Relaxed crystal structures

AlWO4 (P-421m), relaxed in r2SCAN+U:
{"group": "P-42_1m", "cell": {"a": 4.569, "c": 11.477}, "sites": [["W", "2c", 0, 0.5, 0.6868], ["W", "2c", 0, 0.5, 0.9221], ["Al", "2c", 0, 0.5, 0.1921], ["Al", "2c", 0, 0.5, 0.4366], ["O", "4e", 0.2238, 0.7238, 0.8088], ["O", "4e", 0.2039, 0.7039, 0.0632], ["O", "4e", 0.1995, 0.6995, 0.3105], ["O", "4e", 0.1949, 0.6949, 0.5606]]}

AlWO4 (P21/c), relaxed in r2SCAN+U:
{"group": "P2_1/c", "cell": {"a": 5.371, "b": 4.56, "c": 9.728, "beta": 94.34}, "sites": [["W", "4e", 0.8772, 0.0067, 0.1124], ["Al", "4e", 0.6049, 0.0174, 0.368], ["O", "4e", 0.1742, 0.227, 0.0559], ["O", "4e", 0.8929, 0.2127, 0.301], ["O", "4e", 0.6027, 0.8151, 0.2003], ["O", "4e", 0.6552, 0.1931, 0.5476]]}

CrWO4 (P21/c), relaxed in r2SCAN+U:
{"group": "P2_1/c", "cell": {"a": 5.498, "b": 4.553, "c": 10.341, "beta": 97.93}, "sites": [["W", "4e", 0.861, 0.0016, 0.1239], ["Cr", "4e", 0.6226, 0, 0.3748], ["O", "4e", 0.1469, 0.1942, 0.0472], ["O", "4e", 0.8977, 0.2013, 0.3018], ["O", "4e", 0.606, 0.8062, 0.2032], ["O", "4e", 0.6509, 0.1985, 0.5506]]}

AlWO4 (P21/c), relaxed in r2SCAN+U:
{"group": "P2_1/c", "cell": {"a": 5.392, "b": 4.49, "c": 10.051, "beta": 97.1}, "sites": [["W", "4e", 0.861, 0.0016, 0.1226], ["Al", "4e", 0.6157, 0.0008, 0.3729], ["O", "4e", 0.1584, 0.207, 0.0511], ["O", "4e", 0.8905, 0.1991, 0.3055], ["O", "4e", 0.599, 0.7999, 0.2049], ["O", "4e", 0.6488, 0.1932, 0.548]]}
